Relaxed surfaces of GaAlAs2 (P-4m2)

Miller indices refer to the conventional cell with roughly a = 4.0 Å, c = 5.7 Å. A slab's termination, or an adsorbate's site, needn't be the most stable one. Unless it was free, the lattice is the bulk crystal's, which may come from another functional.

A (112) slab with O added as an adsorbate (4 Al, 8 As, 4 Ga and 1 O atoms), relaxed in r2SCAN+rVV10 with the first 8 atoms held:
17
Lattice="5.6587 0 0 0 7.9974 0 0 0 19.9419" pbc="T T F"
As 4.211 2.001 5.473
As 4.234 5.986 5.471
Al 5.376 -0.001 6.196
Ga 5.393 3.987 6.19
Ga 2.981 1.994 7.608
Al 2.986 5.99 7.583
As 1.551 3.995 7.785
As 1.557 7.988 7.76
As 4.42 1.974 9.612
As 4.342 5.96 9.698
Al 0.144 3.966 9.812
Ga 0.176 7.953 9.882
Ga 2.456 5.775 11.216
Al 2.809 2.141 11.366
As 1.279 3.838 11.978
As 1.246 7.651 12.13
O 2.71 0.707 12.272

A (112) slab with O added as an adsorbate (4 Al, 8 As, 4 Ga and 1 O atoms), relaxed in r2SCAN+rVV10 with the first 8 atoms held:
17
Lattice="5.6587 0 0 0 7.9974 0 0 0 19.9419" pbc="T T F"
As 4.211 2.001 5.473
As 4.234 5.986 5.471
Al 5.376 -0.001 6.196
Ga 5.393 3.987 6.19
Ga 2.981 1.994 7.608
Al 2.986 5.99 7.583
As 1.551 3.995 7.785
As 1.557 7.988 7.76
As 4.452 6.009 9.558
As 4.326 2.018 9.739
Al 0.149 4.002 9.819
Ga 0.188 0.043 9.885
Al 2.422 2.21 11.257
Ga 2.854 5.816 11.299
As 1.292 4.192 11.996
As 1.231 0.283 12.131
O 2.808 7.374 12.196

A (112) slab (4 Al, 8 As and 4 Ga atoms), relaxed in r2SCAN+rVV10 with the first 8 atoms held:
16
Lattice="5.6587 0 0 0 7.9974 0 0 0 19.9419" pbc="T T F"
As 4.211 2.001 5.473
As 4.234 5.986 5.471
Al 5.376 -0.001 6.196
Ga 5.393 3.987 6.19
Ga 2.981 1.994 7.608
Al 2.986 5.99 7.583
As 1.551 3.995 7.785
As 1.557 7.988 7.76
As 4.414 1.959 9.555
As 4.396 6.055 9.653
Ga 0.212 0.041 9.858
As 1.498 4.05 10.54
Al 4.744 3.958 10.964
Ga 2.477 6.294 11.029
Al 2.732 2.036 11.272
As 1.338 0.141 12.068

A (112) slab with S added as an adsorbate (4 Al, 8 As, 4 Ga and 1 S atoms), relaxed in r2SCAN+rVV10 with the first 8 atoms held:
17
Lattice="5.6587 0 0 0 7.9974 0 0 0 19.9419" pbc="T T F"
As 4.211 2.001 5.473
As 4.234 5.986 5.471
Al 5.376 -0.001 6.196
Ga 5.393 3.987 6.19
Ga 2.981 1.994 7.608
Al 2.986 5.99 7.583
As 1.551 3.995 7.785
As 1.557 7.988 7.76
As 4.371 1.978 9.628
As 4.352 5.98 9.711
Ga 0.183 0.016 9.843
Al 0.136 3.956 9.835
Ga 2.452 5.74 11.228
Al 2.813 2.001 11.462
As 1.302 3.77 11.987
As 1.106 7.55 12.132
S 3.129 0.382 12.88

A (112) slab with S added as an adsorbate (4 Al, 8 As, 4 Ga and 1 S atoms), relaxed in r2SCAN+rVV10 with the first 8 atoms held:
17
Lattice="5.6587 0 0 0 7.9974 0 0 0 19.9419" pbc="T T F"
As 4.211 2.001 5.473
As 4.234 5.986 5.471
Al 5.376 -0.001 6.196
Ga 5.393 3.987 6.19
Ga 2.981 1.994 7.608
Al 2.986 5.99 7.583
As 1.551 3.995 7.785
As 1.557 7.988 7.76
As 4.417 6.043 9.625
As 4.3 1.968 9.68
Al 0.041 3.972 9.741
Ga 0.235 0.036 9.877
Al 2.668 2.033 11.527
Ga 2.92 6.047 11.527
S 0.773 3.465 11.838
As 1.447 7.925 12.027
As 2.746 4.058 12.964

A (112) slab with S added as an adsorbate (4 Al, 8 As, 4 Ga and 1 S atoms), relaxed in r2SCAN+rVV10 with the first 8 atoms held:
17
Lattice="5.6587 0 0 0 7.9974 0 0 0 19.9419" pbc="T T F"
As 4.211 2.001 5.473
As 4.234 5.986 5.471
Al 5.376 -0.001 6.196
Ga 5.393 3.987 6.19
Ga 2.981 1.994 7.608
Al 2.986 5.99 7.583
As 1.551 3.995 7.785
As 1.557 7.988 7.76
As 4.42 5.973 9.594
As 4.321 2.007 9.706
Ga 0.129 0.002 9.769
Al 0.203 3.979 9.89
Al 2.535 1.991 11.391
Ga 2.89 5.952 11.439
As 1.453 4.123 12.043
As 0.758 0.454 12.081
S 2.967 7.898 12.665

A (112) slab with S added as an adsorbate (4 Al, 8 As, 4 Ga and 1 S atoms), relaxed in r2SCAN+rVV10 with the first 8 atoms held:
17
Lattice="5.6587 0 0 0 7.9974 0 0 0 19.9419" pbc="T T F"
As 4.211 2.001 5.473
As 4.234 5.986 5.471
Al 5.376 -0.001 6.196
Ga 5.393 3.987 6.19
Ga 2.981 1.994 7.608
Al 2.986 5.99 7.583
As 1.551 3.995 7.785
As 1.557 7.988 7.76
As 4.376 5.938 9.602
Ga 0.034 7.974 9.668
As 4.32 2.015 9.761
Al 0.263 4.011 9.949
Al 2.552 2.046 11.501
Ga 3.106 6.112 11.668
As 1.223 7.869 11.789
As 1.556 4.136 12.127
S 4.868 7.581 12.871

A (112) slab (4 Al, 8 As and 4 Ga atoms), relaxed in r2SCAN+rVV10 with the first 8 atoms held:
16
Lattice="5.6587 0 0 0 7.9974 0 0 0 19.9419" pbc="T T F"
As 4.211 2.001 5.473
As 4.234 5.986 5.471
Al 5.376 -0.001 6.196
Ga 5.393 3.987 6.19
Ga 2.981 1.994 7.608
Al 2.986 5.99 7.583
As 1.551 3.995 7.785
As 1.557 7.988 7.76
As 4.385 1.995 9.681
As 4.382 5.987 9.654
Ga 0.153 7.989 9.836
Al 0.158 3.992 9.858
Al 2.546 1.985 11.251
Ga 2.571 5.997 11.253
As 1.406 3.999 11.97
As 1.384 7.978 11.973
